Relaxed structures from a DFT study of the etch step (*O)3SiF + H2(g) → (*O)2SiHF + *OH (H2 breaking the Si-O back bond) on amorphous SiO2 with 4.1 OH per nm²

They can include metastable forms, forms that only their symmetry keeps from distorting, and reference structures, such as a clean host or a free molecule. Many lattices were held, and may come from another functional. Learned potentials proposed many of the starting structures, and made any amorphous part.

A slab (1 F, 13 H, 59 O and 29 Si atoms), relaxed in r2SCAN+rVV10 with the first 34 atoms held:
102
Lattice="12.0481 0 0 -0.1842 12.0409 0 0 0 25" pbc="T T F"
H 6.495 8.504 6
H 1.397 2.37 6.221
H 5.891 4.253 6.189
H 11.44 11.547 6.235
O 0.269 11.591 6.618
O 0.771 2.226 6.933
O 8.161 3.645 7.092
H 10.633 4.226 7.212
Si 6.606 3.958 7.436
Si 6.571 8.685 7.449
Si 0.771 0.764 7.654
O 7.192 10.182 7.744
H 2.94 4.14 7.884
Si 9.444 3.98 8.027
O 5.941 2.668 8.148
O 7.549 7.546 8.092
O 5.076 8.57 8.086
O 2.237 0.405 8.21
O 6.488 5.182 8.481
O 9.145 0.083 8.704
O 11.695 0.874 8.784
O 9.067 5.368 8.81
O 3.884 10.753 8.875
O 9.703 2.679 8.951
Si 7.654 6.183 8.968
Si 7.948 10.878 9.001
Si 3.326 0.06 9.347
Si 10.2 1.178 9.301
Si 4.285 9.267 9.312
O 8.806 9.659 9.647
O 2.968 8.441 9.835
O 6.863 11.426 10.101
O 5.329 9.28 10.562
O 2.308 11.819 10.685
Si 3.011 4.302 9.333
O 2.993 5.897 9.474
O 4.47 1.167 9.66
Si 5.358 2.519 9.665
O 4.388 3.758 9.986
O 1.814 3.59 10.163
O 7.329 6.409 10.543
Si 2.841 7.027 10.591
O 6.521 2.615 10.812
O 10.343 1.067 10.898
Si 9.206 9.467 11.213
O 1.409 6.8 11.318
O 11.732 3.266 11.535
O 10.693 9.986 11.496
O 4.136 7.034 11.584
O 9.053 3.155 11.717
Si 1.3 3.318 11.679
O 9.006 7.956 11.71
Si 7.108 11.481 11.701
Si 10.466 2.342 11.897
Si 4.962 8.407 11.916
Si 7.623 2.433 11.984
Si 7.659 7.082 11.974
Si 2.013 0.285 12.144
O 7.948 0.855 12.08
O 8.189 10.362 12.104
O 1.951 1.919 12.225
O 0.336 11.783 12.375
O 6.414 8.01 12.483
O 1.677 4.579 12.659
O 5.857 11.311 12.711
Si 1.179 6.136 12.793
Si 11.446 10.555 12.808
O 3.98 9.268 12.861
O 7.935 6.072 13.201
O 0.272 9.311 13.342
O 2.778 11.636 13.268
O 10.745 1.777 13.372
O 11.728 6.187 13.411
O 7.196 2.804 13.516
H 9.7 4.326 13.672
O 1.993 7.18 13.754
O 10.368 11.189 13.876
Si 3.377 10.29 13.965
H 10.278 4.101 14.08
Si 1.189 8.464 14.391
H 8.029 10.396 14.408
Si 5.963 11.283 14.358
Si 10.372 0.663 14.473
Si 7.45 1.837 14.804
Si 8.227 6.535 14.76
O 9.7 7.23 14.764
O 7.17 10.306 14.842
O 6.275 0.753 14.903
O 8.837 1.016 14.887
Si 11.197 6.64 14.914
O 2.297 9.521 14.898
O 4.587 10.71 14.942
H 7.048 8.454 15.127
O 7.093 7.508 15.339
O 0.154 7.817 15.451
O 11.356 0.729 15.747
O 8.378 5.246 15.73
H 7.659 4.633 15.906
O 11.236 5.405 15.957
F 7.336 2.772 16.076
H 11.437 1.547 16.244
H 10.35 5.086 16.189

A slab (1 F, 13 H, 59 O and 29 Si atoms), relaxed in r2SCAN+rVV10 with the first 34 atoms held:
102
Lattice="12.0481 0 0 -0.1842 12.0409 0 0 0 25" pbc="T T F"
H 6.495 8.504 6
H 1.397 2.37 6.221
H 5.891 4.253 6.189
H 11.44 11.547 6.235
O 0.269 11.591 6.618
O 0.771 2.226 6.933
O 8.161 3.645 7.092
H 10.633 4.226 7.212
Si 6.606 3.958 7.436
Si 6.571 8.685 7.449
Si 0.771 0.764 7.654
O 7.192 10.182 7.744
H 2.94 4.14 7.884
Si 9.444 3.98 8.027
O 5.941 2.668 8.148
O 7.549 7.546 8.092
O 5.076 8.57 8.086
O 2.237 0.405 8.21
O 6.488 5.182 8.481
O 9.145 0.083 8.704
O 11.695 0.874 8.784
O 9.067 5.368 8.81
O 3.884 10.753 8.875
O 9.703 2.679 8.951
Si 7.654 6.183 8.968
Si 7.948 10.878 9.001
Si 3.326 0.06 9.347
Si 10.2 1.178 9.301
Si 4.285 9.267 9.312
O 8.806 9.659 9.647
O 2.968 8.441 9.835
O 6.863 11.426 10.101
O 5.329 9.28 10.562
O 2.308 11.819 10.685
Si 2.952 4.267 9.35
O 2.961 5.866 9.491
Si 5.347 2.518 9.645
O 4.478 1.151 9.658
O 4.325 3.711 9.999
O 1.728 3.565 10.186
O 7.349 6.462 10.528
Si 2.861 7.02 10.588
O 6.598 2.648 10.653
O 10.262 1.031 10.906
Si 9.277 9.531 11.196
O 1.45 6.794 11.352
O 10.829 9.886 11.397
O 4.168 7.03 11.563
Si 1.289 3.242 11.726
Si 7.16 11.558 11.708
O 11.726 3.057 11.779
O 8.997 8.053 11.762
O 9.055 3.147 11.892
Si 4.984 8.403 11.912
Si 10.377 2.197 12.032
Si 7.519 2.575 11.984
Si 7.684 7.127 11.95
O 8.398 10.581 12.061
Si 2.064 0.263 12.16
O 7.749 0.988 12.184
O 2.036 1.89 12.261
O 0.375 11.763 12.34
O 6.43 8.007 12.502
O 1.681 4.524 12.667
Si 11.639 10.403 12.694
Si 1.218 6.082 12.795
O 5.984 11.151 12.752
O 4.013 9.236 12.89
O 8.002 6.044 13.097
O 0.582 9.204 13.116
O 6.737 3.275 13.2
O 2.817 11.602 13.283
O 11.738 6.161 13.354
O 10.424 1.505 13.491
H 7.265 3.765 13.846
O 2.055 7.044 13.822
O 10.626 10.858 13.889
Si 3.447 10.279 13.992
Si 1.307 8.408 14.342
Si 6.143 11.067 14.382
Si 10.702 0.306 14.547
H 8.086 9.975 14.562
Si 8.265 6.312 14.679
O 9.705 7.051 14.811
O 7.163 9.867 14.83
Si 11.256 6.608 14.864
O 2.382 9.467 14.923
O 4.673 10.729 14.944
O 6.85 0.421 15.003
O 0.05 0.549 15.33
O 8.326 4.804 15.33
O 0.135 7.872 15.334
H 7.008 8.083 15.284
O 7.116 7.128 15.443
O 9.44 0.252 15.559
H 0.268 1.423 15.658
O 11.452 5.384 15.911
Si 8.03 0.904 15.994
H 8.087 2.364 16.012
H 10.677 4.823 16.024
H 7.832 4.697 16.149
F 7.718 0.401 17.46

A slab (1 F, 13 H, 59 O and 29 Si atoms), relaxed in r2SCAN+rVV10 with the first 34 atoms held:
102
Lattice="12.0481 0 0 -0.1842 12.0409 0 0 0 25" pbc="T T F"
H 6.495 8.504 6
H 1.397 2.37 6.221
H 5.891 4.253 6.189
H 11.44 11.547 6.235
O 0.269 11.591 6.618
O 0.771 2.226 6.933
O 8.161 3.645 7.092
H 10.633 4.226 7.212
Si 6.606 3.958 7.436
Si 6.571 8.685 7.449
Si 0.771 0.764 7.654
O 7.192 10.182 7.744
H 2.94 4.14 7.884
Si 9.444 3.98 8.027
O 5.941 2.668 8.148
O 7.549 7.546 8.092
O 5.076 8.57 8.086
O 2.237 0.405 8.21
O 6.488 5.182 8.481
O 9.145 0.083 8.704
O 11.695 0.874 8.784
O 9.067 5.368 8.81
O 3.884 10.753 8.875
O 9.703 2.679 8.951
Si 7.654 6.183 8.968
Si 7.948 10.878 9.001
Si 3.326 0.06 9.347
Si 10.2 1.178 9.301
Si 4.285 9.267 9.312
O 8.806 9.659 9.647
O 2.968 8.441 9.835
O 6.863 11.426 10.101
O 5.329 9.28 10.562
O 2.308 11.819 10.685
Si 3.015 4.297 9.329
O 3.009 5.892 9.457
O 4.473 1.164 9.661
Si 5.362 2.517 9.668
O 4.389 3.753 9.989
O 1.813 3.581 10.149
O 7.311 6.422 10.531
Si 2.847 7.019 10.573
O 6.523 2.617 10.819
O 10.336 1.088 10.903
Si 9.199 9.467 11.214
O 1.404 6.785 11.275
O 11.731 3.273 11.533
O 10.683 9.99 11.5
O 4.135 7.026 11.575
Si 1.301 3.31 11.666
O 8.996 7.955 11.711
Si 7.104 11.482 11.703
O 9.042 3.179 11.756
Si 10.456 2.365 11.905
Si 4.958 8.399 11.912
Si 7.615 2.437 12.003
Si 7.65 7.078 11.963
Si 2.005 0.278 12.143
O 7.943 0.856 12.082
O 8.182 10.36 12.105
O 1.944 1.911 12.218
O 0.326 11.784 12.37
O 6.406 7.998 12.494
O 1.696 4.572 12.634
Si 1.171 6.12 12.747
O 5.853 11.296 12.711
Si 11.426 10.568 12.814
O 3.966 9.254 12.853
O 7.93 6.024 13.146
O 11.709 6.146 13.338
O 2.758 11.617 13.27
O 10.713 1.837 13.399
O 0.228 9.316 13.37
O 7.17 2.78 13.535
O 1.967 7.173 13.71
O 10.352 11.226 13.868
H 4.257 3.332 13.999
Si 3.355 10.267 13.962
H 4.101 2.712 14.381
Si 1.16 8.438 14.378
H 7.991 10.308 14.397
Si 5.95 11.237 14.359
Si 10.358 0.694 14.48
Si 8.252 6.401 14.712
O 9.698 7.146 14.733
Si 7.42 1.809 14.82
O 7.135 10.233 14.839
O 6.269 0.702 14.916
O 8.823 1.019 14.911
Si 11.198 6.559 14.857
O 2.275 9.487 14.89
O 4.564 10.682 14.939
H 7.01 8.243 15.179
O 7.104 7.301 15.383
O 0.14 7.738 15.423
O 8.478 5.042 15.567
O 11.355 0.755 15.745
O 11.253 5.276 15.835
H 7.747 4.485 15.856
H 10.371 4.92 16.028
F 7.268 2.729 16.101
H 11.483 1.589 16.202

A slab (1 F, 13 H, 59 O and 29 Si atoms), relaxed in r2SCAN+rVV10 with the first 34 atoms held:
102
Lattice="12.0481 0 0 -0.1842 12.0409 0 0 0 25" pbc="T T F"
H 6.495 8.504 6
H 1.397 2.37 6.221
H 5.891 4.253 6.189
H 11.44 11.547 6.235
O 0.269 11.591 6.618
O 0.771 2.226 6.933
O 8.161 3.645 7.092
H 10.633 4.226 7.212
Si 6.606 3.958 7.436
Si 6.571 8.685 7.449
Si 0.771 0.764 7.654
O 7.192 10.182 7.744
H 2.94 4.14 7.884
Si 9.444 3.98 8.027
O 5.941 2.668 8.148
O 7.549 7.546 8.092
O 5.076 8.57 8.086
O 2.237 0.405 8.21
O 6.488 5.182 8.481
O 9.145 0.083 8.704
O 11.695 0.874 8.784
O 9.067 5.368 8.81
O 3.884 10.753 8.875
O 9.703 2.679 8.951
Si 7.654 6.183 8.968
Si 7.948 10.878 9.001
Si 3.326 0.06 9.347
Si 10.2 1.178 9.301
Si 4.285 9.267 9.312
O 8.806 9.659 9.647
O 2.968 8.441 9.835
O 6.863 11.426 10.101
O 5.329 9.28 10.562
O 2.308 11.819 10.685
Si 3.014 4.296 9.33
O 3.007 5.892 9.458
O 4.474 1.164 9.661
Si 5.363 2.517 9.669
O 4.388 3.753 9.989
O 1.811 3.582 10.151
O 7.312 6.426 10.53
Si 2.848 7.019 10.575
O 6.525 2.619 10.82
O 10.335 1.087 10.904
Si 9.2 9.466 11.213
O 1.408 6.788 11.282
O 11.734 3.266 11.539
O 10.685 9.993 11.487
O 4.138 7.025 11.573
Si 1.303 3.31 11.671
O 8.999 7.957 11.714
Si 7.103 11.48 11.703
O 9.044 3.174 11.771
Si 10.458 2.358 11.912
Si 4.96 8.398 11.912
Si 7.614 2.434 12.007
Si 7.652 7.078 11.963
Si 2.008 0.282 12.142
O 7.943 0.855 12.077
O 8.184 10.361 12.106
O 1.956 1.915 12.22
O 0.325 11.794 12.363
O 6.408 8 12.496
O 1.695 4.572 12.638
O 5.853 11.292 12.711
Si 1.171 6.119 12.752
Si 11.436 10.567 12.798
O 3.964 9.251 12.852
O 7.934 6.019 13.139
O 11.708 6.157 13.34
O 0.252 9.319 13.338
O 2.757 11.616 13.27
O 10.723 1.824 13.403
O 7.159 2.765 13.54
O 1.969 7.169 13.718
O 10.364 11.206 13.868
Si 3.355 10.266 13.96
H 7.966 10.264 14.334
Si 1.163 8.442 14.367
Si 5.949 11.228 14.359
Si 10.358 0.682 14.475
Si 8.257 6.375 14.711
O 9.694 7.136 14.738
Si 7.422 1.788 14.82
O 7.137 10.222 14.83
O 6.262 0.69 14.923
O 8.813 0.975 14.885
Si 11.201 6.568 14.863
O 2.271 9.494 14.89
O 4.563 10.674 14.94
H 7.002 8.204 15.185
O 7.103 7.263 15.391
O 0.125 7.774 15.411
O 8.497 5.008 15.542
O 11.346 0.889 15.734
H 7.773 4.447 15.838
O 11.319 5.314 15.863
H 10.492 4.846 16.044
F 7.287 2.704 16.105
H 11.457 0.184 16.374
H 10.33 2.881 17.33
H 9.709 3.201 17.594

A slab (1 F, 13 H, 59 O and 29 Si atoms), relaxed in r2SCAN+rVV10 with the first 34 atoms held:
102
Lattice="12.0481 0 0 -0.1842 12.0409 0 0 0 25" pbc="T T F"
H 6.495 8.504 6
H 1.397 2.37 6.221
H 5.891 4.253 6.189
H 11.44 11.547 6.235
O 0.269 11.591 6.618
O 0.771 2.226 6.933
O 8.161 3.645 7.092
H 10.633 4.226 7.212
Si 6.606 3.958 7.436
Si 6.571 8.685 7.449
Si 0.771 0.764 7.654
O 7.192 10.182 7.744
H 2.94 4.14 7.884
Si 9.444 3.98 8.027
O 5.941 2.668 8.148
O 7.549 7.546 8.092
O 5.076 8.57 8.086
O 2.237 0.405 8.21
O 6.488 5.182 8.481
O 9.145 0.083 8.704
O 11.695 0.874 8.784
O 9.067 5.368 8.81
O 3.884 10.753 8.875
O 9.703 2.679 8.951
Si 7.654 6.183 8.968
Si 7.948 10.878 9.001
Si 3.326 0.06 9.347
Si 10.2 1.178 9.301
Si 4.285 9.267 9.312
O 8.806 9.659 9.647
O 2.968 8.441 9.835
O 6.863 11.426 10.101
O 5.329 9.28 10.562
O 2.308 11.819 10.685
Si 3.015 4.297 9.329
O 3.01 5.893 9.456
O 4.473 1.164 9.661
Si 5.362 2.517 9.669
O 4.388 3.752 9.99
O 1.811 3.583 10.148
O 7.311 6.423 10.531
Si 2.848 7.019 10.573
O 6.523 2.617 10.819
O 10.336 1.089 10.904
Si 9.2 9.467 11.214
O 1.406 6.783 11.276
O 11.73 3.274 11.533
O 10.684 9.99 11.499
O 4.136 7.026 11.574
Si 1.3 3.31 11.665
O 8.997 7.955 11.711
Si 7.104 11.481 11.704
O 9.041 3.178 11.761
Si 10.456 2.365 11.906
Si 4.958 8.399 11.912
Si 7.614 2.436 12.005
Si 7.65 7.079 11.962
Si 2.006 0.278 12.143
O 7.943 0.856 12.083
O 8.183 10.36 12.105
O 1.944 1.912 12.215
O 0.327 11.784 12.37
O 6.407 7.999 12.494
O 1.697 4.57 12.636
Si 1.172 6.119 12.748
O 5.854 11.295 12.713
Si 11.429 10.566 12.813
O 3.967 9.254 12.854
O 7.931 6.023 13.143
O 11.71 6.146 13.337
O 2.759 11.617 13.27
O 10.716 1.836 13.399
O 0.231 9.314 13.366
O 7.166 2.776 13.538
O 1.968 7.172 13.711
O 10.354 11.223 13.868
Si 3.355 10.267 13.962
H 3.919 3.176 14.263
Si 1.161 8.438 14.377
H 7.994 10.306 14.405
Si 5.952 11.233 14.361
Si 10.363 0.691 14.48
H 4.116 2.532 14.582
Si 8.252 6.398 14.71
O 9.697 7.145 14.733
Si 7.425 1.805 14.821
O 7.135 10.227 14.841
O 6.274 0.697 14.92
O 8.828 1.015 14.911
Si 11.198 6.56 14.855
O 2.276 9.487 14.889
O 4.565 10.681 14.94
H 7.01 8.239 15.179
O 7.103 7.296 15.381
O 0.14 7.738 15.421
O 8.478 5.037 15.563
O 11.362 0.75 15.743
O 11.255 5.276 15.834
H 7.747 4.482 15.853
H 10.375 4.916 16.025
F 7.277 2.725 16.102
H 11.496 1.583 16.201

A slab (1 F, 13 H, 59 O and 29 Si atoms), relaxed in r2SCAN+rVV10 with the first 34 atoms held:
102
Lattice="12.0481 0 0 -0.1842 12.0409 0 0 0 25" pbc="T T F"
H 6.495 8.504 6
H 1.397 2.37 6.221
H 5.891 4.253 6.189
H 11.44 11.547 6.235
O 0.269 11.591 6.618
O 0.771 2.226 6.933
O 8.161 3.645 7.092
H 10.633 4.226 7.212
Si 6.606 3.958 7.436
Si 6.571 8.685 7.449
Si 0.771 0.764 7.654
O 7.192 10.182 7.744
H 2.94 4.14 7.884
Si 9.444 3.98 8.027
O 5.941 2.668 8.148
O 7.549 7.546 8.092
O 5.076 8.57 8.086
O 2.237 0.405 8.21
O 6.488 5.182 8.481
O 9.145 0.083 8.704
O 11.695 0.874 8.784
O 9.067 5.368 8.81
O 3.884 10.753 8.875
O 9.703 2.679 8.951
Si 7.654 6.183 8.968
Si 7.948 10.878 9.001
Si 3.326 0.06 9.347
Si 10.2 1.178 9.301
Si 4.285 9.267 9.312
O 8.806 9.659 9.647
O 2.968 8.441 9.835
O 6.863 11.426 10.101
O 5.329 9.28 10.562
O 2.308 11.819 10.685
Si 3.014 4.296 9.329
O 3.009 5.892 9.456
O 4.473 1.164 9.661
Si 5.362 2.517 9.668
O 4.388 3.752 9.989
O 1.812 3.58 10.151
O 7.312 6.423 10.531
Si 2.848 7.018 10.572
O 6.525 2.617 10.817
O 10.332 1.086 10.904
Si 9.201 9.468 11.214
O 1.406 6.783 11.275
O 11.733 3.263 11.537
O 10.685 9.991 11.498
O 4.137 7.024 11.572
Si 1.303 3.307 11.669
O 8.998 7.957 11.712
Si 7.103 11.481 11.703
O 9.042 3.175 11.766
Si 10.456 2.358 11.91
Si 4.958 8.398 11.911
Si 7.612 2.437 12.005
Si 7.651 7.079 11.962
Si 2.008 0.277 12.144
O 7.939 0.856 12.087
O 8.184 10.362 12.105
O 1.953 1.911 12.222
O 0.327 11.787 12.371
O 6.407 7.999 12.494
O 1.695 4.57 12.636
Si 1.17 6.119 12.747
O 5.852 11.289 12.71
Si 11.428 10.569 12.812
O 3.965 9.25 12.853
O 7.932 6.023 13.142
O 11.708 6.147 13.336
O 2.76 11.613 13.27
O 10.714 1.829 13.403
O 0.229 9.318 13.368
O 7.155 2.78 13.535
O 1.965 7.173 13.709
O 10.351 11.225 13.865
Si 3.356 10.262 13.962
Si 1.16 8.438 14.377
H 7.991 10.302 14.388
Si 5.95 11.232 14.357
Si 10.353 0.688 14.486
Si 8.253 6.395 14.709
O 9.697 7.142 14.734
Si 7.411 1.808 14.818
O 7.139 10.233 14.838
O 6.264 0.698 14.912
O 8.818 1.025 14.915
Si 11.199 6.559 14.856
O 2.275 9.486 14.89
O 4.566 10.674 14.939
H 7.01 8.235 15.18
O 7.103 7.293 15.383
O 0.138 7.739 15.421
O 8.477 5.032 15.558
O 11.338 0.737 15.759
O 11.262 5.279 15.837
H 7.743 4.485 15.854
H 10.388 4.897 16.016
F 7.256 2.725 16.102
H 11.349 1.525 16.309
H 9.788 2.799 17.422
H 10.395 3.138 17.695

A slab (1 F, 13 H, 59 O and 29 Si atoms), relaxed in r2SCAN+rVV10 with the first 34 atoms held:
102
Lattice="12.0481 0 0 -0.1842 12.0409 0 0 0 25" pbc="T T F"
H 6.495 8.504 6
H 1.397 2.37 6.221
H 5.891 4.253 6.189
H 11.44 11.547 6.235
O 0.269 11.591 6.618
O 0.771 2.226 6.933
O 8.161 3.645 7.092
H 10.633 4.226 7.212
Si 6.606 3.958 7.436
Si 6.571 8.685 7.449
Si 0.771 0.764 7.654
O 7.192 10.182 7.744
H 2.94 4.14 7.884
Si 9.444 3.98 8.027
O 5.941 2.668 8.148
O 7.549 7.546 8.092
O 5.076 8.57 8.086
O 2.237 0.405 8.21
O 6.488 5.182 8.481
O 9.145 0.083 8.704
O 11.695 0.874 8.784
O 9.067 5.368 8.81
O 3.884 10.753 8.875
O 9.703 2.679 8.951
Si 7.654 6.183 8.968
Si 7.948 10.878 9.001
Si 3.326 0.06 9.347
Si 10.2 1.178 9.301
Si 4.285 9.267 9.312
O 8.806 9.659 9.647
O 2.968 8.441 9.835
O 6.863 11.426 10.101
O 5.329 9.28 10.562
O 2.308 11.819 10.685
Si 2.949 4.265 9.35
O 2.96 5.864 9.488
Si 5.348 2.519 9.648
O 4.479 1.15 9.659
O 4.32 3.707 10
O 1.721 3.571 10.188
O 7.348 6.474 10.524
Si 2.866 7.019 10.583
O 6.593 2.656 10.663
O 10.265 1.029 10.905
Si 9.275 9.53 11.196
O 1.453 6.794 11.349
O 10.828 9.891 11.391
O 4.169 7.028 11.561
Si 1.287 3.239 11.728
Si 7.158 11.552 11.71
O 11.726 3.052 11.791
O 9 8.054 11.766
O 9.052 3.137 11.9
Si 4.987 8.4 11.911
Si 10.374 2.189 12.038
Si 7.514 2.571 11.997
Si 7.685 7.126 11.953
O 8.4 10.58 12.064
Si 2.065 0.266 12.159
O 7.744 0.981 12.181
O 2.043 1.891 12.255
O 0.378 11.764 12.344
O 6.43 8.007 12.504
O 1.687 4.521 12.67
Si 11.64 10.402 12.687
Si 1.226 6.078 12.787
O 5.985 11.134 12.754
O 4.004 9.227 12.888
O 8.006 6.032 13.078
O 0.585 9.196 13.095
O 6.733 3.255 13.218
O 2.817 11.603 13.284
O 11.749 6.147 13.355
O 10.423 1.48 13.488
O 2.056 7.037 13.826
H 7.267 3.641 13.93
O 10.644 10.845 13.9
Si 3.448 10.278 13.984
Si 1.305 8.408 14.325
Si 6.148 11.037 14.385
Si 10.7 0.301 14.554
H 8.061 9.898 14.55
Si 8.291 6.211 14.67
O 9.707 7.008 14.84
O 7.14 9.815 14.829
Si 11.257 6.6 14.857
O 2.368 9.476 14.916
O 4.669 10.721 14.944
O 6.872 0.382 15.009
O 8.39 4.681 15.222
O 0.02 0.722 15.32
O 0.131 7.877 15.322
H 6.988 7.94 15.264
O 7.122 6.994 15.44
O 9.454 0.204 15.578
H 9.152 4.468 15.771
O 11.349 5.354 15.901
H 0.346 0.151 16.019
Si 8.034 0.819 16.046
H 0.146 4.931 16.072
H 8.064 2.274 16.164
F 7.718 0.195 17.465

A slab (1 F, 13 H, 59 O and 29 Si atoms), relaxed in r2SCAN+rVV10 with the first 34 atoms held:
102
Lattice="12.0481 0 0 -0.1842 12.0409 0 0 0 25" pbc="T T F"
H 6.495 8.504 6
H 1.397 2.37 6.221
H 5.891 4.253 6.189
H 11.44 11.547 6.235
O 0.269 11.591 6.618
O 0.771 2.226 6.933
O 8.161 3.645 7.092
H 10.633 4.226 7.212
Si 6.606 3.958 7.436
Si 6.571 8.685 7.449
Si 0.771 0.764 7.654
O 7.192 10.182 7.744
H 2.94 4.14 7.884
Si 9.444 3.98 8.027
O 5.941 2.668 8.148
O 7.549 7.546 8.092
O 5.076 8.57 8.086
O 2.237 0.405 8.21
O 6.488 5.182 8.481
O 9.145 0.083 8.704
O 11.695 0.874 8.784
O 9.067 5.368 8.81
O 3.884 10.753 8.875
O 9.703 2.679 8.951
Si 7.654 6.183 8.968
Si 7.948 10.878 9.001
Si 3.326 0.06 9.347
Si 10.2 1.178 9.301
Si 4.285 9.267 9.312
O 8.806 9.659 9.647
O 2.968 8.441 9.835
O 6.863 11.426 10.101
O 5.329 9.28 10.562
O 2.308 11.819 10.685
Si 2.952 4.265 9.351
O 2.964 5.865 9.489
Si 5.35 2.517 9.647
O 4.479 1.15 9.659
O 4.323 3.707 10.001
O 1.724 3.573 10.19
O 7.355 6.471 10.526
Si 2.865 7.019 10.585
O 6.603 2.647 10.652
O 10.262 1.031 10.905
Si 9.276 9.534 11.195
O 1.451 6.794 11.35
O 10.827 9.901 11.382
O 4.169 7.028 11.563
Si 1.287 3.24 11.729
Si 7.157 11.557 11.709
O 11.727 3.049 11.789
O 9.006 8.058 11.769
O 9.051 3.138 11.907
Si 4.99 8.398 11.911
Si 10.374 2.189 12.041
Si 7.512 2.572 11.995
Si 7.694 7.125 11.953
O 8.394 10.577 12.067
Si 2.068 0.27 12.158
O 7.749 0.983 12.186
O 2.049 1.895 12.255
O 0.378 11.776 12.341
O 6.435 8.003 12.501
O 1.682 4.522 12.673
Si 11.645 10.409 12.676
Si 1.216 6.079 12.788
O 5.979 11.146 12.751
O 4.012 9.227 12.891
O 8.027 6.038 13.082
O 0.601 9.208 13.069
O 6.706 3.259 13.196
O 2.819 11.603 13.282
O 11.739 6.143 13.358
O 10.427 1.477 13.488
O 2.043 7.041 13.827
H 7.207 3.673 13.917
O 10.648 10.84 13.891
Si 3.448 10.278 13.983
Si 1.294 8.418 14.314
H 8.051 9.901 14.444
Si 6.144 11.046 14.381
Si 10.703 0.296 14.55
Si 8.267 6.214 14.68
O 7.158 9.834 14.809
Si 11.274 6.58 14.878
O 9.71 6.936 14.905
O 2.362 9.48 14.911
O 4.67 10.72 14.945
O 6.864 0.389 15.018
O 8.242 4.664 15.187
O 0.022 0.708 15.321
O 0.102 7.911 15.296
H 7.045 8.006 15.297
O 7.126 7.048 15.441
O 9.454 0.195 15.571
O 11.482 5.371 15.937
H 0.349 0.126 16.011
Si 8.039 0.805 16.048
H 0.275 4.913 15.983
H 8.371 4.487 16.122
H 8.076 2.258 16.177
F 7.727 0.185 17.469

A slab (1 F, 13 H, 59 O and 29 Si atoms), relaxed in r2SCAN+rVV10 with the first 34 atoms held:
102
Lattice="12.0481 0 0 -0.1842 12.0409 0 0 0 25" pbc="T T F"
H 6.495 8.504 6
H 1.397 2.37 6.221
H 5.891 4.253 6.189
H 11.44 11.547 6.235
O 0.269 11.591 6.618
O 0.771 2.226 6.933
O 8.161 3.645 7.092
H 10.633 4.226 7.212
Si 6.606 3.958 7.436
Si 6.571 8.685 7.449
Si 0.771 0.764 7.654
O 7.192 10.182 7.744
H 2.94 4.14 7.884
Si 9.444 3.98 8.027
O 5.941 2.668 8.148
O 7.549 7.546 8.092
O 5.076 8.57 8.086
O 2.237 0.405 8.21
O 6.488 5.182 8.481
O 9.145 0.083 8.704
O 11.695 0.874 8.784
O 9.067 5.368 8.81
O 3.884 10.753 8.875
O 9.703 2.679 8.951
Si 7.654 6.183 8.968
Si 7.948 10.878 9.001
Si 3.326 0.06 9.347
Si 10.2 1.178 9.301
Si 4.285 9.267 9.312
O 8.806 9.659 9.647
O 2.968 8.441 9.835
O 6.863 11.426 10.101
O 5.329 9.28 10.562
O 2.308 11.819 10.685
Si 2.952 4.274 9.352
O 2.992 5.871 9.5
Si 5.345 2.514 9.644
O 4.484 1.145 9.658
O 4.317 3.698 10.006
O 1.711 3.598 10.183
O 7.334 6.446 10.532
Si 2.873 7.025 10.594
O 6.596 2.653 10.664
O 10.274 1.057 10.905
Si 9.259 9.492 11.199
O 1.455 6.796 11.347
O 10.805 9.874 11.402
O 4.165 7.051 11.588
Si 1.265 3.265 11.72
O 9.011 7.999 11.733
Si 7.153 11.515 11.709
O 11.699 3.11 11.78
O 9.023 3.154 11.91
Si 4.996 8.42 11.928
Si 10.368 2.22 12.035
Si 7.528 2.508 11.977
Si 7.681 7.102 11.963
Si 2.028 0.279 12.14
O 7.827 0.937 12.139
O 8.347 10.501 12.072
O 1.995 1.902 12.229
O 0.34 11.776 12.297
O 6.445 8.024 12.501
O 1.687 4.532 12.673
Si 11.634 10.405 12.677
O 5.935 11.231 12.744
Si 1.23 6.091 12.791
O 4.038 9.264 12.914
O 7.972 6.027 13.12
O 0.609 9.22 13.081
O 6.73 3.032 13.279
O 2.756 11.607 13.27
O 11.757 6.159 13.364
O 10.431 1.514 13.485
O 2.066 7.055 13.82
O 10.665 10.854 13.903
F 4.415 2.152 14.029
Si 3.434 10.319 13.983
Si 1.318 8.43 14.317
Si 6.049 11.349 14.387
Si 10.668 0.309 14.533
Si 5.92 2.343 14.497
Si 8.281 6.309 14.702
O 6.522 0.858 14.817
Si 11.246 6.652 14.847
O 9.713 7.1 14.788
O 2.38 9.49 14.92
O 4.609 10.868 14.939
O 7.174 10.369 14.998
H 7.113 8.168 15.204
H 8.038 10.784 15.188
O 0.142 7.911 15.314
O 11.989 0.741 15.373
O 8.382 4.869 15.439
O 7.143 7.219 15.394
O 9.344 0.142 15.477
H 8.704 0.862 15.505
H 5.965 3.175 15.693
O 11.298 5.426 15.921
H 9.188 4.743 15.952
H 0.259 0.142 16.052
H 0.071 4.949 16.064
